Relaxed structures: P4/nmm BaHfN2(001) on Fd-3m MgAl2O4(100)

2 cells of BaHfN2(001) on 1 of MgAl2O4(100), with [1-10] along [011]; the film is strained by −2.2% and −2.2% in the plane and +2.9% along its normal. The learned potential PET-MAD placed the film on the substrate, for up to three pairs of terminations. DFT then relaxed up to 6 Å on each side of the interface, with the rest of the substrate held and the rest of the film rigid, and the same atoms of each slab alone.

The strained slab of P4/nmm BaHfN2(001) alone (12 Ba, 12 Hf and 24 N atoms), relaxed in r2SCAN+rVV10:
48
Lattice="5.7005 0 0 0 5.7005 0 0 0 38.4" pbc="T T F"
Ba 1.15 2.748 7.528
Ba 4.001 5.598 7.527
N 4.003 2.752 7.876
N 1.152 5.602 7.876
Hf 4.002 2.751 9.854
Hf 1.151 5.601 9.854
N 2.576 1.326 10.609
N 5.427 1.326 10.609
N 2.577 4.176 10.609
N 5.427 4.176 10.61
Hf 1.151 2.751 11.358
Hf 4.002 5.601 11.358
N 1.151 2.75 13.345
N 4.001 5.601 13.345
Ba 4.002 2.753 13.617
Ba 1.152 5.603 13.617
Ba 1.152 2.753 16.181
Ba 4.002 5.603 16.181
N 4 2.749 16.453
N 1.15 5.6 16.453
Hf 4.001 2.75 18.445
Hf 1.151 5.6 18.445
N 2.576 1.325 19.2
N 5.427 1.324 19.198
N 2.576 4.174 19.198
N 5.426 4.176 19.2
Hf 1.151 2.751 19.954
Hf 4.001 5.601 19.954
N 1.151 2.75 21.946
N 4.001 5.601 21.946
Ba 4.002 2.753 22.218
Ba 1.152 5.603 22.218
Ba 1.152 2.753 24.781
Ba 4.002 5.603 24.781
N 4 2.749 25.054
N 1.15 5.6 25.054
Hf 4.003 2.748 27.045
Hf 1.152 5.598 27.045
N 2.578 1.322 27.792
N 5.428 1.321 27.791
N 2.577 4.171 27.791
N 5.428 4.172 27.792
Hf 1.151 2.746 28.557
Hf 4.002 5.596 28.557
N 1.148 2.738 30.535
N 3.998 5.588 30.535
Ba 4.007 2.751 30.968
Ba 1.157 5.601 30.968
